Relaxed structures: Ir(111) on Ta2O5(110) (B-type pentoxide structure)

The metal film is strained to fit the substrate, and the learned potential PET-MAD placed it. DFT then relaxed the substrate's upper half and the film's two nearest planes, with the rest of the film rigid.

The substrate's slab alone (20 O and 8 Ta atoms), relaxed in r2SCAN+rVV10:
28
Lattice="5.5122 0 0 -1.5685 6.6522 0 0 0 28.2026" pbc="T T F"
O -0.274 4.627 5.5
O 0.276 0.993 5.628
Ta 0.214 2.833 6.097
O 2.724 0.577 6.55
O 1.899 3.075 6.663
Ta -0.492 6.116 6.748
O 4.558 2.713 7.479
O 3.505 5.5 7.644
Ta 2.895 1.831 7.968
O 0.696 5.204 8.106
O 1.092 0.965 8.439
O 3.882 0.627 9.082
O 2.566 3.295 9.241
Ta 2.202 5.169 9.203
Ta 0.146 1.119 10.227
O -0.124 2.958 10.177
O 4.007 5.627 10.222
O 1.281 5.306 10.94
O 1.683 1.063 11.292
Ta -0.528 4.467 11.387
O 4.392 0.755 11.743
O 3.33 3.564 11.882
Ta 2.853 0.144 12.632
O 0.467 3.209 12.716
O -0.37 5.695 12.822
Ta 2.157 3.432 13.263
O 2.087 5.272 13.744
O 2.643 1.638 13.87

The strained film alone (24 Ir atoms), relaxed in r2SCAN+rVV10:
24
Lattice="5.5122 0 0 -1.5685 6.6522 0 0 0 28.2026" pbc="T T F"
Ir 1.461 0.695 15.936
Ir 4.217 0.695 15.936
Ir 0.019 2.912 15.936
Ir 2.775 2.912 15.936
Ir 1.334 5.129 15.936
Ir 4.09 5.129 15.936
Ir 0.077 1.4 18.138
Ir 2.833 1.4 18.138
Ir 1.391 3.617 18.138
Ir 4.147 3.617 18.138
Ir -0.05 5.834 18.138
Ir 2.706 5.834 18.138
Ir 1.444 2.11 20.334
Ir 4.2 2.11 20.334
Ir 0.002 4.327 20.334
Ir 2.759 4.327 20.334
Ir -1.439 6.544 20.334
Ir 1.317 6.544 20.334
Ir 1.486 0.631 22.547
Ir 4.242 0.631 22.547
Ir 0.045 2.849 22.547
Ir 2.801 2.849 22.547
Ir 1.359 5.066 22.547
Ir 4.116 5.066 22.547
